Relaxed point defects in C9Nb2Ti2Al4Si2 (P-3m1)

Each is one defect in a periodic cell, named by the atoms that it adds and removes. Nearby atoms may have rearranged, and its site needn't be the most stable one. Unless it was free, the lattice is the bulk crystal's, which may come from another functional.

Cu in place of one Ti atom (Al28C63CuNb14Si14Ti13), relaxed in r2SCAN:
133
Lattice="-7.9684 -2.7603 0 14.3432 -2.7603 0 15.9369 5.5207 23.452" pbc="T T T"
C -4.778 -2.762 0.007
C -1.597 -2.762 0.007
C 1.595 -2.757 0.004
C 4.781 -2.757 0.007
C 7.965 -2.761 0.004
C 11.158 -2.763 0.004
C 0 0 0.012
Nb -0.006 -3.713 1.272
Nb 3.162 -3.659 1.272
Nb 6.363 -3.7 1.298
Nb 9.594 -3.669 1.272
Nb -1.571 -0.92 1.298
Nb 1.583 -0.901 1.298
Nb 4.781 -0.92 1.295
C 8.022 -4.574 2.532
C -0.003 -1.9 2.532
C 12.7 -1.808 2.532
C 6.374 -1.858 2.585
C -3.171 -1.832 2.585
C 3.172 -1.831 2.585
C 9.562 -1.84 2.569
Cu 0 0 3.503
Ti 4.83 -2.777 3.849
Ti 7.95 -2.776 3.827
Ti 11.179 -2.769 3.827
Ti 1.59 -2.736 3.827
Ti 3.148 -0.034 3.849
Ti 6.365 0.051 3.849
C 9.527 -3.684 5.079
C 6.369 -3.603 5.111
C -1.658 -0.963 5.111
C 1.663 -0.954 5.111
C 4.781 -0.92 5.082
C 7.983 -0.888 5.079
C 11.176 -0.949 5.079
Al 3.222 -1.879 6.02
Al 12.802 -1.882 5.966
Al 15.875 -1.865 5.966
Al 0.009 -1.774 5.966
Al 6.391 -1.791 6.02
Al 9.562 -1.84 5.999
Al 4.731 0.91 6.02
C 3.195 -1.846 7.989
C 6.376 -1.831 7.989
C 9.562 -1.84 7.973
C 12.751 -1.842 7.96
C 15.934 -1.84 7.96
C 4.772 0.917 7.989
C 7.969 0.922 7.96
Si 1.592 -0.919 8.558
Si 4.781 -0.92 8.578
Si 7.972 -0.91 8.562
Si 11.162 -0.928 8.562
Si 14.343 -0.922 8.558
Si 17.52 -0.922 8.562
Si 6.377 1.841 8.558
C 4.781 -0.92 10.448
C 7.971 -0.916 10.437
C 11.158 -0.924 10.437
C 14.343 -0.92 10.434
C 17.526 -0.919 10.437
C 6.375 1.84 10.434
C 9.562 1.84 10.434
Al 9.562 -1.84 10.79
Al 12.752 -1.842 10.79
Al 15.934 -1.841 10.79
Al 4.779 0.923 10.784
Al 7.969 0.923 10.79
Al 11.154 0.917 10.784
Al 14.347 0.92 10.784
Al 12.75 1.84 12.648
Al 7.969 -0.919 12.655
Al 11.157 -0.921 12.655
Al 14.343 -0.918 12.656
Al 17.53 -0.921 12.655
Al 6.373 1.839 12.656
Al 9.564 1.84 12.656
C 12.75 -1.841 13.017
C 15.936 -1.84 13.017
C 4.78 0.92 13.018
C 7.969 0.921 13.017
C 11.157 0.919 13.018
C 14.343 0.921 13.018
C 17.531 0.92 13.017
Si 15.936 -1.84 14.887
Si 4.781 0.919 14.887
Si 7.969 0.921 14.887
Si 11.157 0.92 14.887
Si 14.343 0.921 14.887
Si 17.531 0.92 14.887
Si 20.718 0.92 14.887
C 14.343 -0.92 15.482
C 17.53 -0.92 15.481
C 6.375 1.84 15.482
C 9.562 1.84 15.482
C 12.75 1.84 15.483
C 15.937 1.841 15.481
C 19.125 1.84 15.481
Al 17.53 -0.921 17.453
Al 6.375 1.838 17.456
Al 9.564 1.842 17.456
Al 12.75 1.84 17.458
Al 15.937 1.842 17.453
Al 19.126 1.84 17.453
Al 22.309 1.841 17.456
C 7.97 0.921 18.372
C 11.156 0.919 18.371
C 14.344 0.921 18.371
C 17.531 0.92 18.371
C 20.718 0.918 18.372
C 23.904 0.921 18.372
C 12.748 3.681 18.371
Ti 15.935 0.002 19.657
Ti 19.123 -0.003 19.657
Ti 7.968 2.76 19.664
Ti 11.158 2.77 19.668
Ti 14.35 2.753 19.668
Ti 17.534 2.761 19.657
Ti 20.708 2.758 19.668
C 9.559 1.839 20.877
C 12.75 1.84 20.878
C 15.934 1.841 20.872
C 19.126 1.843 20.872
C 22.314 1.838 20.877
C 25.5 1.837 20.872
C 14.344 4.604 20.877
Nb 17.531 0.92 22.146
Nb 20.708 0.914 22.177
Nb 23.905 0.932 22.177
Nb 12.758 3.678 22.172
Nb 15.947 3.675 22.177
Nb 19.122 3.689 22.172
Nb 22.305 3.674 22.172

Cu in place of one Nb atom (Al28C63CuNb13Si14Ti14), relaxed in r2SCAN:
133
Lattice="-7.9684 -2.7603 0 14.3432 -2.7603 0 15.9369 5.5207 23.452" pbc="T T T"
Nb -0.008 -3.703 1.27
Nb 3.211 -3.677 1.27
Nb 9.528 -3.693 1.273
Nb -1.587 -0.884 1.273
Nb 1.579 -0.902 1.27
Nb 4.809 -0.944 1.273
Cu 6.375 -3.68 1.768
C 8.02 -4.633 2.592
C 12.696 -1.868 2.592
C -3.187 -1.84 2.578
C 0.001 -1.829 2.569
C 3.196 -1.847 2.569
C 6.377 -1.78 2.592
C 9.552 -1.845 2.569
Ti 1.594 -2.76 3.788
Ti 4.786 -2.768 3.772
Ti 7.959 -2.761 3.772
Ti 11.139 -2.767 3.807
Ti 14.347 -2.752 3.772
Ti 3.201 -0.011 3.807
Ti 6.378 0.017 3.807
C 9.564 -3.681 5.085
C -1.595 -0.921 5.085
C 1.597 -0.925 5.08
C 4.781 -0.918 5.085
C 7.971 -0.915 5.08
C 11.15 -0.921 5.08
C 14.343 -0.92 5.071
Al 0.004 -1.836 5.998
Al 3.189 -1.846 5.998
Al 6.377 -1.841 5.99
Al 9.556 -1.839 5.998
Al 12.749 -1.838 5.99
Al 15.935 -1.841 5.99
Al 4.781 0.92 6.006
C 3.187 -1.841 7.972
C 6.375 -1.841 7.967
C 9.562 -1.84 7.972
C 12.749 -1.84 7.967
C 15.936 -1.841 7.967
C 4.781 0.92 7.976
C 7.969 0.92 7.972
Si 1.594 -0.92 8.563
Si 4.781 -0.921 8.563
Si 7.968 -0.92 8.563
Si 11.156 -0.92 8.563
Si 14.343 -0.92 8.561
Si 17.529 -0.92 8.563
Si 6.376 1.841 8.563
C 4.782 -0.921 10.434
C 7.968 -0.92 10.434
C 11.156 -0.921 10.434
C 14.343 -0.92 10.432
C 17.53 -0.92 10.434
C 6.375 1.841 10.434
C 9.562 1.841 10.434
Al 9.562 -1.84 10.79
Al 12.75 -1.84 10.791
Al 15.936 -1.84 10.791
Al 4.781 0.92 10.787
Al 7.969 0.92 10.79
Al 11.156 0.92 10.79
Al 14.344 0.919 10.791
Al 7.968 -0.92 12.657
Al 11.156 -0.92 12.657
Al 14.343 -0.92 12.658
Al 17.531 -0.92 12.655
Al 6.374 1.84 12.655
Al 9.562 1.84 12.657
Al 12.75 1.841 12.655
C 12.75 -1.84 13.014
C 15.937 -1.84 13.014
C 4.781 0.92 13.014
C 7.968 0.92 13.012
C 11.156 0.92 13.012
C 14.343 0.92 13.014
C 17.531 0.92 13.012
Si 15.937 -1.84 14.885
Si 4.781 0.92 14.885
Si 7.968 0.92 14.883
Si 11.156 0.92 14.883
Si 14.343 0.92 14.885
Si 17.531 0.92 14.883
Si 20.718 0.92 14.885
C 14.343 -0.92 15.48
C 17.531 -0.92 15.477
C 6.374 1.84 15.477
C 9.562 1.84 15.475
C 12.75 1.841 15.477
C 15.937 1.84 15.475
C 19.124 1.84 15.475
Al 9.561 1.841 17.447
Al 15.937 1.839 17.447
Al 19.126 1.841 17.447
Al 17.531 -0.916 17.452
Al 6.378 1.838 17.452
Al 12.746 1.839 17.452
Al 22.312 1.84 17.458
C 7.968 0.917 18.362
C 11.153 0.922 18.362
C 14.345 0.923 18.367
C 17.533 0.922 18.362
C 20.714 0.92 18.367
C 23.907 0.917 18.367
C 12.75 3.68 18.369
Ti 17.531 2.76 19.634
Ti 15.937 0.012 19.67
Ti 19.145 0.003 19.651
Ti 14.335 2.741 19.651
Ti 7.979 2.754 19.67
Ti 11.143 2.777 19.651
Ti 20.707 2.755 19.67
C 9.548 1.844 20.86
C 12.737 1.845 20.873
C 15.94 1.826 20.86
C 22.312 1.84 20.874
C 25.509 1.849 20.873
C 19.134 1.85 20.86
C 14.346 4.587 20.873
Nb 17.584 0.942 22.141
Nb 15.929 3.624 22.141
Nb 19.079 3.716 22.141
Nb 20.749 0.94 22.197
Nb 23.872 0.937 22.197
Nb 22.314 3.644 22.197
Nb 12.75 3.68 22.166
C 11.153 2.762 23.447
C 14.343 2.757 23.447
C 17.531 2.76 23.441
C 20.698 2.774 23.423
C 23.928 2.771 23.423
C 27.096 2.761 23.447
C 15.935 5.496 23.423

Cu in place of one Al atom (Al27C63CuNb14Si14Ti14), relaxed in r2SCAN:
133
Lattice="-7.9684 -2.7603 0 14.3432 -2.7603 0 15.9369 5.5207 23.452" pbc="T T T"
C -4.778 -2.76 0.01
C -1.592 -2.759 0.01
C 1.597 -2.76 0.008
C 4.781 -2.76 0.008
C 7.97 -2.758 0.01
C 11.158 -2.757 0.008
C 0.001 0 0.01
Nb 0.001 -3.7 1.298
Nb 3.189 -3.68 1.28
Nb 6.383 -3.668 1.281
Nb 9.571 -3.69 1.281
Nb -1.573 -0.909 1.298
Nb 1.583 -0.919 1.281
Nb 4.765 -0.908 1.299
C 7.97 -4.6 2.586
C -3.178 -1.838 2.58
C -0.001 -1.846 2.58
C 3.191 -1.846 2.571
C 6.372 -1.833 2.58
C 9.569 -1.834 2.571
C 12.745 -1.837 2.571
Ti 4.794 -2.769 3.819
Ti 7.967 -2.791 3.848
Ti 11.144 -2.764 3.818
Ti 1.599 -2.745 3.818
Ti 14.375 -2.747 3.848
Ti 3.163 0.02 3.848
Ti 6.377 0.001 3.801
C 6.337 -3.659 5.037
C 9.601 -3.656 5.037
C 1.598 -0.964 5.037
C -1.581 -0.919 5.088
C 4.778 -0.91 5.088
C 7.965 -0.928 5.088
C 11.158 -0.919 5.084
Cu 15.939 -1.839 5.931
Al 0.008 -1.832 6.006
Al 3.186 -1.827 6.006
Al 6.38 -1.848 6.006
Al 9.555 -1.848 6.006
Al 12.764 -1.843 6.006
Al 4.774 0.923 6.006
C 3.188 -1.841 7.975
C 6.374 -1.84 7.975
C 9.566 -1.839 7.975
C 12.75 -1.837 7.975
C 15.939 -1.839 7.989
C 4.784 0.924 7.975
C 7.972 0.919 7.975
Si 1.596 -0.905 8.549
Si 14.357 -0.926 8.549
Si 17.521 -0.926 8.549
Si 4.782 -0.919 8.561
Si 7.971 -0.92 8.561
Si 11.158 -0.919 8.563
Si 6.377 1.842 8.561
C 4.782 -0.918 10.434
C 7.97 -0.92 10.434
C 11.158 -0.919 10.436
C 14.342 -0.917 10.436
C 17.535 -0.917 10.436
C 6.378 1.841 10.434
C 9.564 1.838 10.436
Al 9.564 -1.839 10.783
Al 12.751 -1.839 10.783
Al 15.939 -1.839 10.758
Al 4.784 0.922 10.782
Al 7.971 0.92 10.782
Al 11.158 0.921 10.783
Al 14.344 0.921 10.782
Al 14.348 -0.921 12.643
Al 17.529 -0.921 12.643
Al 9.564 1.845 12.643
Al 7.97 -0.919 12.653
Al 11.158 -0.919 12.651
Al 6.377 1.841 12.653
Al 12.751 1.842 12.653
C 12.753 -1.838 13.015
C 15.939 -1.839 13.021
C 4.782 0.922 13.016
C 7.971 0.921 13.016
C 11.156 0.922 13.015
C 14.345 0.92 13.016
C 17.532 0.92 13.015
Si 15.939 -1.839 14.887
Si 4.782 0.922 14.886
Si 7.972 0.921 14.886
Si 11.156 0.922 14.885
Si 14.345 0.92 14.886
Si 17.532 0.92 14.885
Si 20.721 0.922 14.885
C 14.345 -0.919 15.483
C 17.533 -0.919 15.483
C 6.377 1.842 15.48
C 9.564 1.841 15.483
C 12.751 1.842 15.48
C 15.939 1.841 15.48
C 19.126 1.841 15.479
Al 17.53 -0.919 17.455
Al 6.379 1.84 17.454
Al 9.565 1.843 17.455
Al 12.751 1.844 17.454
Al 15.936 1.84 17.454
Al 19.126 1.841 17.452
Al 22.314 1.84 17.455
C 7.973 0.919 18.372
C 11.159 0.92 18.374
C 14.342 0.92 18.372
C 17.533 0.923 18.374
C 20.718 0.921 18.374
C 23.907 0.921 18.371
C 12.751 3.685 18.372
Ti 15.936 -0.002 19.667
Ti 19.129 -0.001 19.653
Ti 7.973 2.761 19.667
Ti 11.156 2.764 19.667
Ti 14.345 2.761 19.669
Ti 17.529 2.76 19.654
Ti 20.72 2.765 19.653
C 9.563 1.842 20.878
C 12.752 1.84 20.878
C 15.939 1.843 20.878
C 19.126 1.841 20.882
C 22.314 1.841 20.878
C 25.501 1.84 20.878
C 14.343 4.601 20.878
Nb 17.522 0.922 22.171
Nb 20.724 0.912 22.171
Nb 23.907 0.921 22.188
Nb 12.755 3.691 22.168
Nb 15.946 3.674 22.168
Nb 19.132 3.69 22.171
Nb 22.303 3.68 22.168

Cu in place of one Si atom (Al28C63CuNb14Si13Ti14, net moment 2.5 μB), relaxed in r2SCAN:
133
Lattice="-7.9684 -2.7603 0 14.3432 -2.7603 0 15.9369 5.5207 23.452" pbc="T T T"
C -7.969 -2.76 -0.001
C -4.781 -2.76 -0.001
C -1.594 -2.761 -0.001
C 1.594 -2.76 -0.001
C 4.781 -2.76 -0.001
C 7.968 -2.761 -0.001
C 11.156 -2.76 -0.001
Nb 0.001 -3.68 1.282
Nb 3.187 -3.68 1.282
Nb 6.375 -3.68 1.285
Nb 9.562 -3.681 1.281
Nb -1.594 -0.92 1.281
Nb 1.594 -0.921 1.282
Nb 4.781 -0.92 1.281
C 7.968 -4.6 2.576
C -3.187 -1.84 2.575
C 0 -1.84 2.575
C 3.187 -1.841 2.575
C 6.374 -1.841 2.576
C 9.562 -1.84 2.575
C 12.75 -1.84 2.576
Ti 1.594 -2.76 3.794
Ti 4.777 -2.758 3.794
Ti 7.973 -2.758 3.794
Ti 11.158 -2.76 3.792
Ti 0 -0.005 3.794
Ti 3.186 0.002 3.792
Ti 6.374 -0.002 3.792
C 9.564 -3.679 5.079
C -1.594 -0.922 5.079
C 1.593 -0.921 5.078
C 4.779 -0.919 5.079
C 7.97 -0.92 5.078
C 11.155 -0.919 5.078
C 14.343 -0.92 5.091
Al -0.002 -1.843 5.999
Al 3.186 -1.837 5.999
Al 6.374 -1.841 5.996
Al 9.565 -1.84 5.999
Al 12.75 -1.84 5.996
Al 15.937 -1.839 5.996
Al 4.781 0.92 6.002
C 12.622 -1.918 7.95
C 16.068 -1.912 7.95
C 6.371 -1.691 7.95
C 3.194 -1.859 7.973
C 9.542 -1.837 7.973
C 4.781 0.92 7.976
C 7.981 0.936 7.973
Cu 14.343 -0.92 8.508
Si 1.609 -0.936 8.577
Si 4.762 -0.912 8.578
Si 7.975 -0.899 8.577
Si 11.135 -0.925 8.577
Si 17.547 -0.908 8.578
Si 6.377 1.82 8.578
C 4.77 -0.916 10.443
C 7.974 -0.912 10.443
C 11.146 -0.92 10.443
C 17.539 -0.913 10.443
C 6.377 1.829 10.443
C 9.566 1.832 10.443
C 14.343 -0.92 10.466
Al 12.74 -1.847 10.748
Al 15.948 -1.845 10.748
Al 14.342 0.932 10.748
Al 9.558 -1.839 10.814
Al 4.781 0.92 10.812
Al 7.972 0.923 10.814
Al 11.157 0.916 10.814
Al 7.963 -0.922 12.664
Al 11.16 -0.924 12.664
Al 14.343 -0.92 12.67
Al 17.527 -0.921 12.662
Al 6.376 1.844 12.662
Al 9.563 1.845 12.664
Al 12.752 1.837 12.662
C 12.749 -1.841 13.022
C 15.938 -1.84 13.022
C 4.781 0.92 13.016
C 7.969 0.921 13.017
C 11.156 0.919 13.017
C 14.343 0.921 13.022
C 17.529 0.921 13.017
Si 15.936 -1.839 14.893
Si 4.781 0.92 14.886
Si 7.969 0.92 14.887
Si 11.156 0.92 14.887
Si 14.343 0.919 14.893
Si 17.53 0.92 14.887
Si 20.719 0.921 14.893
C 14.343 -0.92 15.486
C 17.531 -0.92 15.48
C 6.375 1.839 15.48
C 9.562 1.84 15.48
C 12.749 1.84 15.48
C 15.937 1.84 15.48
C 19.124 1.841 15.48
Al 17.531 -0.92 17.454
Al 6.375 1.84 17.454
Al 9.562 1.84 17.454
Al 12.749 1.84 17.454
Al 15.937 1.84 17.454
Al 19.124 1.841 17.454
Al 22.312 1.84 17.458
C 7.968 0.92 18.369
C 11.156 0.92 18.369
C 14.343 0.921 18.369
C 17.531 0.92 18.369
C 20.717 0.92 18.369
C 23.906 0.92 18.369
C 12.75 3.68 18.368
Ti 15.937 0 19.658
Ti 19.124 0 19.657
Ti 7.968 2.76 19.658
Ti 11.156 2.76 19.657
Ti 14.343 2.76 19.657
Ti 17.531 2.76 19.658
Ti 20.718 2.76 19.658
C 9.562 1.84 20.874
C 12.75 1.84 20.875
C 15.937 1.84 20.874
C 19.124 1.84 20.874
C 22.312 1.84 20.874
C 25.499 1.84 20.875
C 14.343 4.601 20.875
Nb 17.531 0.921 22.168
Nb 20.718 0.92 22.168
Nb 23.905 0.92 22.168
Nb 12.75 3.68 22.167
Nb 15.937 3.68 22.168
Nb 19.124 3.681 22.168
Nb 22.312 3.68 22.168

Cu in place of one C atom (Al28C62CuNb14Si14Ti14), relaxed in r2SCAN:
133
Lattice="-7.9684 -2.7603 0 14.3432 -2.7603 0 15.9369 5.5207 23.452" pbc="T T T"
C 6.377 -5.514 0.005
C -4.783 -2.762 0
C -1.591 -2.761 0
C 1.594 -2.76 0.003
C 4.785 -2.765 0.005
C 7.962 -2.761 0.005
C 11.155 -2.758 0
Nb 0 -3.671 1.295
Nb 3.179 -3.685 1.295
Nb 6.375 -3.68 1.319
Nb 9.561 -3.693 1.275
Nb -1.604 -0.913 1.275
Nb 1.602 -0.925 1.295
Nb 4.792 -0.915 1.275
C 7.956 -4.597 2.599
C 6.378 -1.853 2.599
C -3.187 -1.84 2.565
C 0 -1.829 2.582
C 3.197 -1.846 2.582
C 9.552 -1.846 2.582
C 12.759 -1.831 2.599
Ti 11.135 -2.779 3.741
Ti 3.214 -0.009 3.741
Ti 6.369 0.028 3.741
Ti 1.594 -2.76 3.801
Ti 4.727 -2.727 3.77
Ti 8.025 -2.731 3.77
Ti -0.002 -0.063 3.77
C 9.592 -3.665 5.081
C -1.595 -0.954 5.081
C 1.6 -0.952 5.083
C 4.752 -0.902 5.081
C 7.993 -0.899 5.083
C 11.125 -0.91 5.083
C 14.343 -0.92 5.434
Al 12.594 -1.93 5.912
Al 16.093 -1.93 5.912
Al 6.374 -1.661 5.912
Al 0.007 -1.836 5.996
Al 3.187 -1.848 5.996
Al 9.555 -1.836 5.996
Al 4.781 0.92 5.991
Si 14.343 -0.92 7.359
C 6.376 -1.84 7.929
C 12.748 -1.839 7.929
C 15.936 -1.842 7.929
C 3.184 -1.833 7.992
C 9.57 -1.841 7.992
C 4.781 0.92 7.999
C 7.964 0.914 7.992
Si 1.575 -0.913 8.577
Si 4.785 -0.932 8.577
Si 7.972 -0.94 8.577
Si 11.171 -0.907 8.577
Si 17.518 -0.917 8.577
Si 6.384 1.849 8.577
Cu 14.343 -0.92 9.496
C 7.953 -0.967 10.458
C 4.821 -0.95 10.459
C 11.204 -0.91 10.458
C 17.485 -0.94 10.459
C 6.38 1.89 10.459
C 9.529 1.877 10.458
Al 9.59 -1.846 10.794
Al 4.781 0.92 10.785
Al 7.95 0.899 10.794
Al 11.147 0.947 10.794
Al 12.803 -1.802 10.964
Al 15.877 -1.813 10.964
Al 14.35 0.855 10.964
Al 7.993 -0.915 12.698
Al 11.139 -0.902 12.698
Al 17.549 -0.913 12.691
Al 6.372 1.82 12.691
Al 9.555 1.817 12.698
Al 12.734 1.853 12.691
C 12.739 -1.844 13.025
C 15.946 -1.847 13.025
C 4.781 0.92 13.04
C 7.963 0.917 13.041
C 11.156 0.926 13.041
C 14.345 0.931 13.025
C 17.536 0.917 13.041
Al 14.343 -0.92 13.212
Si 15.994 -1.874 14.941
Si 4.781 0.92 14.911
Si 7.97 0.924 14.912
Si 11.159 0.917 14.912
Si 17.526 0.919 14.912
Si 20.66 0.887 14.941
Si 14.343 0.987 14.941
C 14.343 -0.92 15.422
C 17.538 -0.919 15.5
C 6.372 1.833 15.5
C 9.568 1.832 15.5
C 12.745 1.847 15.5
C 15.941 1.85 15.5
C 19.114 1.839 15.5
Al 17.534 -0.919 17.488
Al 6.374 1.837 17.488
Al 9.564 1.836 17.489
Al 12.747 1.843 17.488
Al 15.94 1.844 17.489
Al 19.119 1.841 17.489
Al 22.312 1.84 17.454
C 7.968 0.921 18.368
C 11.157 0.92 18.368
C 14.344 0.912 18.351
C 17.53 0.919 18.368
C 20.724 0.924 18.351
C 23.898 0.923 18.351
C 12.75 3.68 18.371
Ti 15.937 -0.002 19.667
Ti 19.121 -0.002 19.674
Ti 22.31 0.001 19.667
Ti 11.16 2.758 19.674
Ti 14.343 2.765 19.674
Ti 17.531 2.76 19.682
Ti 20.719 2.761 19.667
C 9.561 1.841 20.881
C 12.75 1.837 20.877
C 15.937 1.839 20.881
C 19.125 1.841 20.881
C 22.312 1.84 20.88
C 25.496 1.841 20.877
C 14.345 4.603 20.877
Nb 17.531 0.918 22.173
Nb 20.713 0.922 22.165
Nb 23.906 0.915 22.165
Nb 12.75 3.68 22.169
Nb 15.935 3.681 22.173
Nb 19.126 3.682 22.173
Nb 22.315 3.683 22.165
